Relaxed structures from a DFT study of these cases:
- MoO2Cl2 adsorbed on a full inhibitor layer of trimethoxy(propyl)silane (bound by Si(nPr)(OMe)3 + H* → SiC5H13O2* + CH4O; 2.0 per nm²) on amorphous TiO2 with 4.1 OH per nm²
- the reaction O-H* + MoO2Cl2 → O-MoO2Cl* + HCl at a full inhibitor layer of trimethoxy(propyl)silane (bound by Si(nPr)(OMe)3 + H* → SiC5H13O2* + CH4O; 2.0 per nm²) on amorphous TiO2 with 4.1 OH per nm²
- the reaction O-[C5H13O2Si]* + MoO2Cl2 → O-MoOCl2(O[C5H13O2Si])* at a full inhibitor layer of trimethoxy(propyl)silane (bound by Si(nPr)(OMe)3 + H* → SiC5H13O2* + CH4O; 2.0 per nm²) on amorphous TiO2 with 4.1 OH per nm²
- MoO2Cl2 adsorbed on a full inhibitor layer of trimethoxy(propyl)silane (bound by Si(nPr)(OMe)3 + H* → SiC5H13O2* + CH4O; 2.0 per nm²), less one molecule per cell, on amorphous TiO2 with 4.1 OH per nm²
- the reaction O-H* + MoO2Cl2 → O-MoO2Cl* + HCl at a full inhibitor layer of trimethoxy(propyl)silane (bound by Si(nPr)(OMe)3 + H* → SiC5H13O2* + CH4O; 2.0 per nm²), less one molecule per cell, on amorphous TiO2 with 4.1 OH per nm²
- the reaction O-[C5H13O2Si]* + MoO2Cl2 → O-MoOCl2(O[C5H13O2Si])* at a full inhibitor layer of trimethoxy(propyl)silane (bound by Si(nPr)(OMe)3 + H* → SiC5H13O2* + CH4O; 2.0 per nm²), less one molecule per cell, on amorphous TiO2 with 4.1 OH per nm²

They can include metastable forms and reference structures, such as a clean host or a free molecule. Learned potentials proposed many of the starting structures, and made any amorphous part.

A slab (C10H30O79Si2Ti36), relaxed in r2SCAN+rVV10 with the first 47 atoms held:
157
Lattice="13 0 0 -6.5 11.2583 0 0 0 30" pbc="T T F"
O 7.145 3.862 6
O -3.152 5.491 6.403
O 4.19 3.112 6.476
O 3.922 0.177 6.751
Ti 8.773 4.061 6.781
O -2.293 8.465 6.923
O 9.6 2.466 7.042
Ti 5.65 3.967 7.07
Ti -2.344 6.75 7.475
Ti 3.905 1.723 7.724
O 5.365 5.664 7.66
Ti -2.189 10.043 7.885
O -0.652 6.258 7.987
Ti 9.406 1.253 8.396
O 8.118 4.448 8.43
O 4.618 8.38 8.356
O 4.009 11.092 8.418
O 5.609 2.754 8.466
O 7.615 0.843 8.588
O 2.293 1.978 8.579
O -0.467 9.516 8.633
O -3.709 9.711 8.83
Ti 5.281 6.845 9.042
O 4.681 0.531 9.054
O -3.212 6.684 9.059
O 7.301 7.459 9.077
O 1.489 4.777 9.332
O 6.505 10.214 9.357
Ti 4.756 9.804 9.48
Ti 6.247 1.338 9.596
Ti 8.244 5.801 9.605
Ti 0.101 5.889 9.558
Ti -5.105 9.102 9.731
O 9.809 2.031 9.945
O 3.756 6.204 9.909
Ti 1.299 1.832 10.098
Ti 0.307 9.35 10.187
O 2.165 9.78 10.227
O -0.526 1.768 10.281
O 6.402 5.481 10.282
O 0.693 7.411 10.531
Ti 2.87 4.807 10.566
O -1.097 5.112 10.661
O 4.293 3.589 10.766
O 5.373 8.192 10.752
O -0.17 11.157 10.923
O 1.778 0.325 10.963
O 6.783 2.571 11.061
Ti 10.989 1.417 11.202
O 8.891 5.047 11.16
O 1.815 3.077 11.342
O -1.38 8.987 11.292
O 4.388 10.708 11.305
Ti 5.811 4.256 11.44
O -4.37 8.71 11.397
Ti -2.46 4.951 11.829
Ti 2.645 10.131 11.969
O 10.689 3.061 12.125
O 1.97 5.523 12.096
O 8.756 0.717 12.153
Ti 1.511 7.295 12.29
Ti -2.853 8.564 12.323
O 4.711 5.584 12.383
Ti 5.074 7.501 12.369
O 3.115 8.131 12.35
O 0.916 9.353 12.422
O -2.428 6.763 12.532
Ti -0.774 10.43 12.612
Ti 2.099 0.053 12.731
Ti 7.444 1.847 12.675
O -2.725 10.583 12.755
O 6.824 7.029 12.947
O 11.868 1.191 13.085
Ti 1.847 3.359 13.204
O 6.352 3.867 13.31
O -5.737 10.275 13.359
O 6.235 0.755 13.458
O 2.024 1.606 13.614
O 5.359 8.886 13.612
O -2.244 4.745 13.777
O 0.443 6.843 13.821
Ti -1.467 2.993 13.857
O 0.237 3.723 13.913
H 0.178 5.91 13.897
Ti 5.312 10.775 13.913
O -3.782 8.174 14.045
Ti 7.303 8.376 14.015
O -1.132 9.199 14.024
O 8.398 2.587 14.112
O 3.454 10.528 14.094
O 3.268 3.934 14.184
Ti 4.775 4.896 14.198
Ti -2.945 6.424 14.419
O 4.314 6.594 14.698
H 7.096 0.338 14.984
O 8.523 5.585 15.015
Ti 7.5 4.122 15.058
Ti -0.327 8.201 15.239
O 1.484 8.737 15.224
O 10.798 2.444 15.379
O -1.641 6.854 15.532
O 7.851 0.307 15.599
O 5.908 11.131 15.582
O 5.873 4.603 15.688
O 6.784 7.943 15.682
Ti 9.082 1.834 15.768
Ti 2.637 9.964 15.769
O -4.568 10.575 15.823
H 0.657 2.485 15.938
H -2.512 10.724 15.91
Ti 5.043 7.534 16.093
H 3.073 2.081 16.273
O 4.07 9.007 16.389
H -3.189 9.172 16.428
O 8.179 3.152 16.53
C -3.329 10.252 16.457
Si 0.711 0.121 16.565
H 2.181 4.42 16.666
O 9.898 0.394 16.803
H 10.867 0.369 16.774
C 0.991 1.931 16.818
O -0.578 9.045 16.86
C 2.441 2.32 17.135
H 5.598 0.827 17.483
C 2.578 3.799 17.474
H 5.36 5.683 17.547
H -3.306 10.587 17.499
H 0.332 2.247 17.637
H 3.62 4.08 17.628
O 4.978 6.569 17.625
O 1.786 9.678 17.813
H 7.638 8.828 17.88
H 2.817 1.722 17.972
H 0.022 6.403 17.972
O -6.063 10.79 18.057
H 7.187 1.032 18.166
Si 0.182 9.359 18.244
C 6.139 0.874 18.435
H 2.026 4.041 18.386
H 1.7 6.867 18.377
H 5.983 9.001 18.488
C 6.983 9.441 18.502
H 3.678 9.624 18.623
H 5.767 2.993 18.679
C 0.676 6.796 18.759
C 2.673 9.891 18.937
C 5.65 2.066 19.245
O 0.206 8.058 19.226
C -0.505 10.797 19.176
H 2.648 10.94 19.231
H -1.557 10.597 19.407
H 4.596 1.961 19.511
H 7.349 9.436 19.53
H 0.663 6.101 19.598
H 2.365 9.253 19.766
H 0.002 10.852 20.148
H 6.218 2.166 20.173

A slab (C10Cl2H30MoO81Si2Ti36), relaxed in r2SCAN+rVV10 with the first 47 atoms held:
162
Lattice="13 0 0 -6.5 11.2583 0 0 0 30" pbc="T T F"
O 7.145 3.862 6
O -3.152 5.491 6.403
O 4.19 3.112 6.476
O 3.922 0.177 6.751
Ti 8.773 4.061 6.781
O -2.293 8.465 6.923
O 9.6 2.466 7.042
Ti 5.65 3.967 7.07
Ti -2.344 6.75 7.475
Ti 3.905 1.723 7.724
O 5.365 5.664 7.66
Ti -2.189 10.043 7.885
O -0.652 6.258 7.987
Ti 9.406 1.253 8.396
O 8.118 4.448 8.43
O 4.618 8.38 8.356
O 4.009 11.092 8.418
O 5.609 2.754 8.466
O 7.615 0.843 8.588
O 2.293 1.978 8.579
O -0.467 9.516 8.633
O -3.709 9.711 8.83
Ti 5.281 6.845 9.042
O 4.681 0.531 9.054
O -3.212 6.684 9.059
O 7.301 7.459 9.077
O 1.489 4.777 9.332
O 6.505 10.214 9.357
Ti 4.756 9.804 9.48
Ti 6.247 1.338 9.596
Ti 8.244 5.801 9.605
Ti 0.101 5.889 9.558
Ti -5.105 9.102 9.731
O 9.809 2.031 9.945
O 3.756 6.204 9.909
Ti 1.299 1.832 10.098
Ti 0.307 9.35 10.187
O 2.165 9.78 10.227
O -0.526 1.768 10.281
O 6.402 5.481 10.282
O 0.693 7.411 10.531
Ti 2.87 4.807 10.566
O -1.097 5.112 10.661
O 4.293 3.589 10.766
O 5.373 8.192 10.752
O -0.17 11.157 10.923
O 1.778 0.325 10.963
O 6.784 2.571 11.057
Ti 10.988 1.416 11.202
O 8.891 5.044 11.159
O 1.815 3.073 11.346
O -1.383 8.988 11.292
O 4.388 10.705 11.307
Ti 5.813 4.252 11.437
O -4.365 8.718 11.396
Ti -2.46 4.946 11.829
Ti 2.642 10.144 11.969
O 10.69 3.056 12.128
O 1.979 5.528 12.094
O 8.753 0.723 12.152
Ti 1.52 7.297 12.287
Ti -2.852 8.563 12.325
O 4.728 5.6 12.39
Ti 5.077 7.513 12.371
O 3.122 8.136 12.351
O 0.917 9.353 12.425
O -2.431 6.761 12.529
Ti -0.771 10.429 12.614
Ti 2.095 0.033 12.725
Ti 7.435 1.856 12.682
O -2.724 10.581 12.755
O 6.833 7.044 12.963
O 11.873 1.186 13.084
Ti 1.849 3.331 13.209
O 6.35 3.848 13.301
O -5.739 10.257 13.367
O 6.234 0.753 13.461
O 2.016 1.578 13.621
O 5.354 8.876 13.643
O -2.238 4.74 13.773
O 0.453 6.837 13.82
Ti -1.464 2.987 13.862
O 0.243 3.712 13.923
H 0.192 5.902 13.891
Ti 5.312 10.773 13.919
O -3.791 8.167 14.049
O -1.138 9.195 14.026
O 8.394 2.582 14.119
Ti 7.299 8.37 14.053
O 3.449 10.534 14.094
O 3.283 3.903 14.165
Ti 4.772 4.894 14.192
Ti -2.942 6.418 14.415
O 4.253 6.579 14.725
H 7.083 0.342 15.012
O 8.529 5.584 15.011
Ti 7.501 4.125 15.068
Ti -0.324 8.187 15.226
O 1.484 8.744 15.218
O 10.796 2.438 15.379
O -1.633 6.839 15.523
O 7.841 0.308 15.623
O 5.91 11.133 15.581
O 5.881 4.654 15.66
O 6.746 7.893 15.719
Ti 9.077 1.835 15.78
Ti 2.634 9.971 15.764
H 0.741 2.455 15.949
O -4.613 10.441 15.876
H -2.557 10.577 16.023
H 3.145 1.92 16.115
Ti 5.017 7.498 16.097
O 4.075 8.987 16.356
O 8.183 3.16 16.529
H -3.258 9.015 16.482
C -3.392 10.095 16.534
Si 0.71 0.083 16.583
H 2.4 4.304 16.663
O 9.896 0.385 16.807
H 10.865 0.372 16.799
C 1.101 1.878 16.804
O -0.56 8.983 16.873
C 2.591 2.172 17.025
C 2.85 3.627 17.396
H 3.923 3.835 17.425
H 0.266 6.199 17.62
H -3.396 10.402 17.584
H 0.52 2.222 17.669
O 4.873 6.599 17.715
H 2.988 1.533 17.82
O 1.801 9.658 17.818
H 5.277 0.478 17.917
H 1.929 6.803 17.915
H 7.561 8.83 18.037
O -6.129 10.805 18.079
Si 0.247 9.172 18.25
H 2.428 3.857 18.377
C 0.963 6.574 18.376
H 5.863 9.048 18.5
C 6.867 9.474 18.579
H 3.703 9.734 18.609
H 6.736 0.981 18.734
O 6.258 4.279 18.789
C 5.762 0.507 18.899
C 2.684 9.896 18.946
O 0.416 7.727 19.024
H 1.107 5.805 19.133
Mo 5.554 5.754 19.203
H 2.569 10.924 19.288
C -0.547 10.336 19.428
H 4.794 2.364 19.472
H 7.147 9.502 19.631
H -1.523 9.899 19.679
H 2.45 9.198 19.753
C 4.936 1.354 19.857
O 6.766 6.716 19.875
H 3.952 0.906 20.024
H 0.01 10.348 20.371
Cl 3.914 5.421 20.728
H 0.675 7.69 20.723
H 5.428 1.434 20.829
Cl 1.014 7.71 21.99

A slab (C10ClH29MoO81Si2Ti36), relaxed in r2SCAN+rVV10 with the first 47 atoms held:
160
Lattice="13 0 0 -6.5 11.2583 0 0 0 30" pbc="T T F"
O 7.145 3.862 6
O -3.152 5.491 6.403
O 4.19 3.112 6.476
O 3.922 0.177 6.751
Ti 8.773 4.061 6.781
O -2.293 8.465 6.923
O 9.6 2.466 7.042
Ti 5.65 3.967 7.07
Ti -2.344 6.75 7.475
Ti 3.905 1.723 7.724
O 5.365 5.664 7.66
Ti -2.189 10.043 7.885
O -0.652 6.258 7.987
Ti 9.406 1.253 8.396
O 8.118 4.448 8.43
O 4.618 8.38 8.356
O 4.009 11.092 8.418
O 5.609 2.754 8.466
O 7.615 0.843 8.588
O 2.293 1.978 8.579
O -0.467 9.516 8.633
O -3.709 9.711 8.83
Ti 5.281 6.845 9.042
O 4.681 0.531 9.054
O -3.212 6.684 9.059
O 7.301 7.459 9.077
O 1.489 4.777 9.332
O 6.505 10.214 9.357
Ti 4.756 9.804 9.48
Ti 6.247 1.338 9.596
Ti 8.244 5.801 9.605
Ti 0.101 5.889 9.558
Ti -5.105 9.102 9.731
O 9.809 2.031 9.945
O 3.756 6.204 9.909
Ti 1.299 1.832 10.098
Ti 0.307 9.35 10.187
O 2.165 9.78 10.227
O -0.526 1.768 10.281
O 6.402 5.481 10.282
O 0.693 7.411 10.531
Ti 2.87 4.807 10.566
O -1.097 5.112 10.661
O 4.293 3.589 10.766
O 5.373 8.192 10.752
O -0.17 11.157 10.923
O 1.778 0.325 10.963
O 6.784 2.571 11.058
Ti 10.989 1.416 11.202
O 8.89 5.044 11.159
O 1.816 3.074 11.345
O -1.383 8.988 11.292
O 4.389 10.705 11.308
Ti 5.813 4.252 11.438
O -4.364 8.716 11.395
Ti -2.46 4.945 11.828
Ti 2.641 10.143 11.97
O 10.689 3.056 12.127
O 1.98 5.527 12.094
O 8.753 0.723 12.152
Ti 1.518 7.297 12.288
Ti -2.852 8.562 12.325
O 4.728 5.6 12.392
Ti 5.076 7.513 12.37
O 3.121 8.135 12.352
O 0.917 9.352 12.424
O -2.431 6.76 12.529
Ti -0.773 10.427 12.615
Ti 2.094 0.034 12.726
Ti 7.435 1.855 12.682
O -2.725 10.581 12.756
O 6.833 7.045 12.961
O 11.872 1.186 13.084
Ti 1.848 3.334 13.207
O 6.348 3.848 13.303
O -5.741 10.256 13.363
O 6.234 0.752 13.462
O 2.013 1.581 13.619
O 5.352 8.875 13.644
O -2.242 4.739 13.773
O 0.452 6.834 13.82
Ti -1.465 2.987 13.86
O 0.242 3.715 13.919
H 0.192 5.899 13.891
Ti 5.308 10.773 13.918
O -3.793 8.167 14.049
O -1.138 9.195 14.026
O 8.393 2.583 14.119
Ti 7.299 8.371 14.051
O 3.449 10.536 14.094
O 3.283 3.902 14.165
Ti 4.773 4.891 14.193
Ti -2.945 6.417 14.415
O 4.253 6.577 14.728
H 7.083 0.34 15.01
O 8.527 5.582 15.014
Ti 7.5 4.124 15.071
Ti -0.325 8.185 15.228
O 1.486 8.743 15.21
O 10.797 2.438 15.378
O -1.638 6.839 15.522
O 7.841 0.307 15.62
O 5.911 11.135 15.58
O 5.878 4.652 15.664
O 6.746 7.894 15.719
Ti 9.078 1.833 15.778
Ti 2.629 9.968 15.767
H 0.754 2.462 15.931
O -4.61 10.446 15.865
H -2.553 10.573 16.001
H 3.156 1.924 16.114
Ti 5.019 7.5 16.095
O 4.079 8.988 16.35
O 8.182 3.156 16.531
H -3.258 9.02 16.48
C -3.387 10.101 16.521
Si 0.715 0.091 16.573
H 2.414 4.31 16.652
O 9.899 0.387 16.806
H 10.868 0.373 16.785
C 1.108 1.887 16.79
O -0.553 8.982 16.869
C 2.597 2.179 17.02
C 2.855 3.634 17.39
H 3.929 3.841 17.43
H 0.522 2.235 17.649
H 0.286 6.227 17.595
H -3.384 10.418 17.568
O 4.88 6.611 17.727
H 2.988 1.54 17.817
O 1.807 9.655 17.807
H 5.296 0.466 17.874
H 1.951 6.764 17.975
H 7.575 8.844 18.042
O -6.112 10.82 18.074
Si 0.254 9.148 18.255
H 2.422 3.867 18.366
C 0.955 6.573 18.393
H 5.869 9.063 18.474
C 6.871 9.489 18.572
H 3.714 9.731 18.586
H 6.774 0.961 18.657
C 5.794 0.509 18.849
O 6.329 4.345 18.818
C 2.695 9.874 18.931
O 0.429 7.729 19.033
H 1.038 5.783 19.137
Mo 5.544 5.78 19.224
H 2.573 10.892 19.3
H 4.86 2.395 19.382
C -0.534 10.348 19.406
H 7.133 9.515 19.629
H 2.469 9.151 19.717
H -1.515 9.929 19.663
C 4.998 1.397 19.796
H 4.012 0.967 19.995
O 6.687 6.786 19.951
H 0.024 10.375 20.349
Cl 3.879 5.349 20.707
H 5.51 1.501 20.755

A slab (C10Cl2H30MoO81Si2Ti36), relaxed in r2SCAN+rVV10 with the first 47 atoms held:
162
Lattice="13 0 0 -6.5 11.2583 0 0 0 30" pbc="T T F"
O 7.145 3.862 6
O -3.152 5.491 6.403
O 4.19 3.112 6.476
O 3.922 0.177 6.751
Ti 8.773 4.061 6.781
O -2.293 8.465 6.923
O 9.6 2.466 7.042
Ti 5.65 3.967 7.07
Ti -2.344 6.75 7.475
Ti 3.905 1.723 7.724
O 5.365 5.664 7.66
Ti -2.189 10.043 7.885
O -0.652 6.258 7.987
Ti 9.406 1.253 8.396
O 8.118 4.448 8.43
O 4.618 8.38 8.356
O 4.009 11.092 8.418
O 5.609 2.754 8.466
O 7.615 0.843 8.588
O 2.293 1.978 8.579
O -0.467 9.516 8.633
O -3.709 9.711 8.83
Ti 5.281 6.845 9.042
O 4.681 0.531 9.054
O -3.212 6.684 9.059
O 7.301 7.459 9.077
O 1.489 4.777 9.332
O 6.505 10.214 9.357
Ti 4.756 9.804 9.48
Ti 6.247 1.338 9.596
Ti 8.244 5.801 9.605
Ti 0.101 5.889 9.558
Ti -5.105 9.102 9.731
O 9.809 2.031 9.945
O 3.756 6.204 9.909
Ti 1.299 1.832 10.098
Ti 0.307 9.35 10.187
O 2.165 9.78 10.227
O -0.526 1.768 10.281
O 6.402 5.481 10.282
O 0.693 7.411 10.531
Ti 2.87 4.807 10.566
O -1.097 5.112 10.661
O 4.293 3.589 10.766
O 5.373 8.192 10.752
O -0.17 11.157 10.923
O 1.778 0.325 10.963
O 6.775 2.56 11.088
Ti 10.988 1.438 11.207
O 8.894 5.032 11.151
O 1.812 3.075 11.346
O -1.389 8.984 11.259
O 4.397 10.723 11.303
Ti 5.81 4.253 11.443
O -4.359 8.789 11.41
Ti -2.462 4.958 11.834
Ti 2.659 10.136 11.948
O 10.675 3.074 12.149
O 1.984 5.527 12.095
O 8.767 0.727 12.157
Ti 1.523 7.292 12.258
Ti -2.825 8.576 12.337
O 4.711 5.59 12.382
Ti 5.077 7.514 12.374
O 3.125 8.147 12.35
O 0.933 9.334 12.409
O -2.495 6.762 12.527
Ti 2.136 0.029 12.711
Ti 7.444 1.83 12.704
Ti -0.739 10.372 12.651
O -2.688 10.598 12.777
O 6.807 7.042 12.979
O 11.898 1.23 13.067
Ti 1.846 3.325 13.214
O 6.326 3.86 13.322
O 6.287 0.693 13.5
O -5.674 10.296 13.48
O 2.07 1.575 13.609
O 5.368 8.935 13.578
O 0.4 6.834 13.747
O -2.258 4.767 13.803
Ti -1.475 3.03 13.887
O 0.243 3.698 13.929
O -1.157 9.019 13.91
Ti 5.398 10.825 13.874
H 0.415 5.904 14.033
O -3.834 8.194 14.055
Ti 7.259 8.37 14.088
O 3.472 10.58 14.072
O 8.36 2.573 14.178
O 3.241 3.944 14.196
Ti 4.739 4.915 14.197
Ti -3.057 6.435 14.408
O 4.287 6.621 14.691
O 8.404 5.629 14.927
H 7.13 0.41 15.063
Ti 7.438 4.126 15.06
Ti -0.168 8.159 15.224
O 1.345 9.094 15.205
O 10.793 2.46 15.411
O 5.844 11.22 15.54
H -2.882 10.134 15.566
O 7.852 0.419 15.718
O 5.815 4.584 15.693
O -1.908 6.875 15.687
O 6.657 7.954 15.735
Ti 2.732 10.152 15.692
H 3.277 0.587 15.925
Ti 9.086 1.928 15.872
H 1.485 2.301 16.077
Ti 4.928 7.528 16.149
O -4.77 10.48 16.259
C -3.385 10.813 16.254
O 3.908 8.997 16.442
O 8.194 3.277 16.569
Si 0.489 0.17 16.717
Cl 0.773 6.465 16.692
O -0.979 8.867 16.758
O 9.813 0.392 16.934
C 0.951 1.941 16.963
H 0.042 2.551 17.03
H -2.959 10.679 17.249
H 10.719 0.307 17.268
H 2.827 3.942 17.489
H 5.247 5.617 17.564
O 4.872 6.507 17.633
Mo -1.775 7.471 17.677
H 5.807 2.075 17.91
O -3.341 8.008 17.906
H -0.839 10.813 18.086
O 6.268 10.897 18.079
H 2.703 1.521 18.18
C 1.817 2.164 18.216
Cl -2.034 5.227 18.162
H 7.315 9.099 18.262
C 2.255 3.616 18.362
H 1.389 4.275 18.444
H 5.588 9.043 18.686
C 6.496 9.647 18.73
H 7.681 0.739 18.935
H 2.382 7.211 18.853
H 3.511 8.567 18.929
O 1.543 9.113 18.868
C 6.025 2.119 18.982
H 1.253 1.853 19.1
H 6.646 3.001 19.154
H 2.88 3.758 19.247
O -0.901 7.985 19.222
C -0.636 10.861 19.16
C 2.556 8.196 19.289
C 6.719 0.843 19.445
H 5.077 2.26 19.508
Si 0.122 9.25 19.647
H -1.611 10.947 19.657
H 6.736 9.84 19.777
H 2.589 8.127 20.38
H 6.942 0.909 20.515
O 0.302 9.122 21.256
H -0.832 7.457 21.781
H 0.924 7.269 21.961
C 0.091 7.97 22.059
H 0.023 8.293 23.097

A slab (C10H30O79Si2Ti36), relaxed in r2SCAN+rVV10 with the first 47 atoms held:
157
Lattice="13 0 0 -6.5 11.2583 0 0 0 30" pbc="T T F"
O 7.145 3.862 6
O -3.152 5.491 6.403
O 4.19 3.112 6.476
O 3.922 0.177 6.751
Ti 8.773 4.061 6.781
O -2.293 8.465 6.923
O 9.6 2.466 7.042
Ti 5.65 3.967 7.07
Ti -2.344 6.75 7.475
Ti 3.905 1.723 7.724
O 5.365 5.664 7.66
Ti -2.189 10.043 7.885
O -0.652 6.258 7.987
Ti 9.406 1.253 8.396
O 8.118 4.448 8.43
O 4.618 8.38 8.356
O 4.009 11.092 8.418
O 5.609 2.754 8.466
O 7.615 0.843 8.588
O 2.293 1.978 8.579
O -0.467 9.516 8.633
O -3.709 9.711 8.83
Ti 5.281 6.845 9.042
O 4.681 0.531 9.054
O -3.212 6.684 9.059
O 7.301 7.459 9.077
O 1.489 4.777 9.332
O 6.505 10.214 9.357
Ti 4.756 9.804 9.48
Ti 6.247 1.338 9.596
Ti 8.244 5.801 9.605
Ti 0.101 5.889 9.558
Ti -5.105 9.102 9.731
O 9.809 2.031 9.945
O 3.756 6.204 9.909
Ti 1.299 1.832 10.098
Ti 0.307 9.35 10.187
O 2.165 9.78 10.227
O -0.526 1.768 10.281
O 6.402 5.481 10.282
O 0.693 7.411 10.531
Ti 2.87 4.807 10.566
O -1.097 5.112 10.661
O 4.293 3.589 10.766
O 5.373 8.192 10.752
O -0.17 11.157 10.923
O 1.778 0.325 10.963
O 6.779 2.569 11.067
Ti 10.989 1.416 11.201
O 8.894 5.04 11.156
O 1.813 3.078 11.344
O -1.387 8.986 11.274
O 4.385 10.709 11.296
Ti 5.809 4.259 11.442
O -4.371 8.735 11.408
Ti -2.459 4.944 11.83
Ti 2.65 10.126 11.966
O 8.754 0.716 12.148
O 10.69 3.052 12.133
O 1.973 5.527 12.095
Ti 1.509 7.294 12.293
Ti -2.841 8.564 12.325
O 4.71 5.586 12.386
Ti 5.079 7.504 12.371
O 3.114 8.136 12.357
O 0.911 9.354 12.414
O -2.436 6.757 12.527
Ti -0.768 10.43 12.606
Ti 2.109 0.052 12.726
Ti 7.444 1.839 12.676
O -2.715 10.592 12.748
O 6.827 7.034 12.935
O 11.876 1.179 13.094
Ti 1.859 3.357 13.21
O 6.353 3.871 13.314
O -5.709 10.295 13.427
O 6.241 0.742 13.466
O 2.073 1.607 13.603
O 5.372 8.909 13.593
O -2.233 4.74 13.778
O 0.436 6.828 13.816
Ti -1.465 2.985 13.866
O 0.242 3.703 13.914
H 0.173 5.894 13.889
Ti 5.32 10.777 13.941
O -3.776 8.168 14.049
Ti 7.318 8.374 14.012
O -1.164 9.159 13.983
O 8.388 2.569 14.125
O 3.453 10.55 14.092
O 3.26 3.96 14.205
Ti 4.781 4.902 14.204
Ti -2.943 6.419 14.42
O 4.35 6.604 14.709
H 7.065 0.353 15.03
O 8.525 5.579 15.009
Ti 7.499 4.118 15.061
Ti -0.341 8.198 15.22
O 1.451 8.761 15.162
O 10.796 2.433 15.385
O -1.643 6.843 15.541
O 5.868 11.117 15.641
O 7.813 0.314 15.654
O 5.876 4.595 15.696
O 6.794 7.912 15.664
Ti 2.615 9.965 15.746
Ti 9.073 1.829 15.784
H -2.62 10.535 15.752
H 1.009 2.451 15.882
O -4.653 10.424 15.981
Ti 5.058 7.538 16.12
O 4.013 8.97 16.332
O 8.187 3.16 16.538
C -3.345 10.266 16.52
H 2.538 2.012 16.586
H 10.867 0.358 16.687
O 9.901 0.379 16.797
C 1.528 2.35 16.837
O -0.585 9.064 16.829
H -3.177 9.226 16.802
Si -5.973 10.937 16.792
H 2.132 4.434 16.892
H -3.189 10.908 17.393
C 1.59 3.715 17.51
H 5.305 5.663 17.566
O 4.957 6.562 17.647
C 0.816 1.284 17.674
H 0.582 4.106 17.679
O 1.795 9.623 17.788
O 6.434 9.831 17.843
H -0.168 1.656 17.992
H 5.825 0.524 18.076
H 7.816 8.312 18.132
Si 0.161 9.507 18.188
H -0.459 6.606 18.298
H 2.093 3.658 18.48
H 1.365 1.096 18.606
H 1.287 6.845 18.565
C 7.258 9.056 18.707
H 3.571 10.152 18.701
H 3.176 8.422 18.776
C 2.771 9.431 18.844
C -0.552 11.059 18.891
H 8.583 0.749 19.026
H 7.515 2.142 18.978
C 0.291 6.979 19.002
H -1.565 10.775 19.201
O 0.04 8.344 19.327
H -5.039 9.684 19.266
H 6.61 8.539 19.413
C 7.862 1.322 19.611
H 2.298 9.577 19.814
H 0.234 6.397 19.921
C 6.688 0.463 20.066
H 8.388 1.756 20.463
H 5.985 1.093 20.62
H 0.524 10.959 20.776
